Relaxed structures: P21/c SrNb2O6(101) on P42/mnm MgF2(101)

1 cell of SrNb2O6(101) on 3 of MgF2(101), with [010] along [10-1]; the film is strained by +2.2% and −1.6% in the plane and +0.1% along its normal. The learned potential PET-MAD placed the film on the substrate, for up to three pairs of terminations. DFT then relaxed up to 6 Å on each side of the interface, with the rest of the substrate held and the rest of the film rigid, and the same atoms of each slab alone.

The strained slab of P21/c SrNb2O6(101) alone (24 Nb, 72 O and 12 Sr atoms), relaxed in r2SCAN+rVV10:
108
Lattice="0 5.495 0 -13.759 0 0 0 0 33.6" pbc="T T F"
O -12.413 4.615 7.207
O -5.253 0.709 7.641
O -2.33 2.232 8.04
O -9.316 5.283 8.141
O -7.161 3.373 8.272
Sr -3.51 4.379 8.596
Nb -6.125 1.803 8.735
Nb -13.246 4.212 8.667
O -1.124 5.2 8.732
O -13.418 2.303 8.921
Sr -10.945 1.341 9.12
Nb -8.329 4.505 9.373
Nb -1.471 1.587 9.451
O -7.269 0.74 9.726
O -4.803 2.567 9.777
O -11.999 4.721 9.948
O -9.48 3.122 10.087
O -3.027 0.504 10.386
O -2.2 2.913 10.631
O -9.579 0.061 10.862
O -6.974 4.049 11.161
O -0.299 0.852 11.258
Nb -3.862 1.832 11.548
O -11.691 2.401 11.491
Nb -10.692 4.177 11.576
Sr -8.085 1.812 11.903
O -5.45 0.895 11.987
O -4.326 3.66 12.197
Sr -1.845 4.604 12.363
Nb -12.917 1.431 12.577
Nb -5.976 4.508 12.649
O -11.888 5.148 12.664
O -9.523 3.611 12.91
O -2.798 1.431 13.017
O -0.242 2.853 13.289
O -7.591 0.096 13.602
O -6.819 3.162 13.72
O -0.412 0.411 14.028
O -11.619 1.817 14.312
O -4.908 5.155 14.41
Nb -1.528 1.816 14.711
O -2.518 3.618 14.681
Nb -8.467 4.244 14.654
Sr -12.577 4.188 14.971
O -10.071 5.117 15.17
O -8.955 2.378 15.302
Sr -6.475 1.428 15.499
Nb -3.76 4.562 15.745
O -2.744 0.853 15.782
Nb -10.557 1.493 15.82
O -0.372 2.402 16.05
O -7.399 4.567 16.151
O -4.857 3.152 16.436
O -12.203 0.415 16.752
O -11.441 2.847 16.857
O -5.026 0.106 17.175
O -2.487 4.192 17.459
O -9.517 0.855 17.559
Nb -13.093 1.768 17.79
O -7.143 2.407 17.827
Nb -6.13 4.191 17.867
Sr -3.414 1.825 18.108
O -0.93 0.882 18.308
O -13.574 3.64 18.436
Sr -11.07 4.569 18.637
Nb -8.363 1.445 18.9
O -7.363 5.144 18.931
Nb -1.421 4.507 18.959
O -4.979 3.599 19.198
O -12.023 1.451 19.295
O -9.473 2.853 19.579
O -3.063 0.096 19.892
O -2.291 3.162 20.01
O -9.643 0.411 20.318
O -7.092 1.817 20.603
O -0.381 5.155 20.701
O -11.762 3.612 20.934
Nb -10.729 1.825 21.031
Nb -3.905 4.25 20.966
Sr -8.034 4.147 21.237
O -5.562 5.089 21.417
O -4.437 2.367 21.622
Sr -1.792 1.454 21.71
Nb -12.954 4.582 22.024
O -11.961 0.866 22.122
Nb -6.021 1.422 22.064
O -9.582 2.407 22.341
O -2.907 4.722 22.447
O -0.307 3.213 22.749
O -7.697 0.337 22.976
O -6.854 2.741 23.233
O -0.405 0.15 23.527
O -11.632 4.031 23.642
O -5.086 0.684 23.848
O -2.621 2.538 23.881
Nb -8.413 1.663 24.152
Nb -1.548 4.264 24.236
Sr -12.693 1.93 24.489
O -10.231 0.956 24.691
Nb -3.76 1.465 24.869
O -8.77 3.547 24.882
Nb -10.399 4.542 24.932
Sr -6.381 4.368 25.011
O -2.704 5.41 25.348
O -0.564 3.484 25.469
O -7.561 1.024 25.567
O -4.639 2.552 25.968
O -11.253 4.132 26.384
